Triclinic Ag2Cd2In2TeSe5 from first principles

This crystal was built from AgZnInTe3 (Cm; itself a constructed crystal) by replacing 83.3% of the Te by Se in an ordered pattern, then replacing Zn by Cd.

Method
Structure relaxed by r2SCAN in our DFT code. Relaxed separately: the hybrid HSE06 (our DFT code), PBEsol (our DFT code) and the hybrid HISS+SOC (our DFT code).

Computing times, on virtual CPUs of a shared AMD EPYC server
Method | k-points | One run
r2SCAN (our DFT code) | 4×4×4 | 2.2 min on 2 CPUs
PBEsol (our DFT code) | 4×4×4 | 3.3 min on 1 CPU
mBJ (VASP) | 4×4×4 | not given
mBEEF (VASP) | 4×4×4 | not given
HSE06 (our DFT code) | 2×2×2 | 1.8 min on 1 CPU
HISS+SOC (our DFT code) | 2×2×2 | 4.1 min on 4 CPUs
One run is the wall time to compute the 12-atom cell from scratch, at fixed geometry with those k-points, plus any analysis of its bands, orbitals and charges, which differs between methods. Semilocal runs correct the energies, forces and stresses of HSE06 (our DFT code) and HISS+SOC (our DFT code) for a coarse k-mesh, and a single run's time leaves them out.

HISS is a doubly range-separated hybrid on PBE, with exact exchange only at middle range. The HSE06 k-mesh is coarse, which can put its gap about 0.05 eV off.

Structure
The crystal is triclinic (P1). Its primitive cell in POSCAR format:
Ag2Cd2In2TeSe5
1.0
-4.567 -2.1726 -5.59
-7.2348 2.1706 0.0234
2.6685 4.3414 -5.6117
Cd Ag In Se Te
2 2 2 5 1
Direct
0.3389 0.339 0.9817
0.8217 0.8548 0.5033
0.0028 0.0031 0.0001
0.5243 0.5073 0.5068
0.6595 0.6779 0.9909
0.1564 0.1675 0.494
0.5393 0.802 0.3664
0.0345 0.3005 0.8691
0.3786 0.6353 0.8743
0.8785 0.1281 0.3716
0.7086 0.9616 0.8757
0.2186 0.4651 0.3759

Cd has 3 Se at 2.63 to 2.71 and 1 Te at 2.80 to 2.81 Å.

Stability
At 0 K, r2SCAN finds no imaginary vibration at the zone centre.

Properties
Property | r2SCAN | HSE06 | PBEsol | HISS+SOC
Band gap (eV) | 0.23 | 0.76 | 0.00 | 1.09
Formation energy (eV/atom) | −0.561 | −0.579 | −0.391 | n/a
Volume per atom (Å³) | 29.34 | 29.53 | 28.52 | 29.04
Bulk modulus (GPa) | n/a | n/a | 51 | n/a
Harmonic-mean electron mass (m_e) | n/a | 0.095 | n/a | 0.115
Harmonic-mean hole mass (m_e) | n/a | n/a | n/a | 0.26

The r2SCAN gap is so narrow that the bands may be crossed or inverted.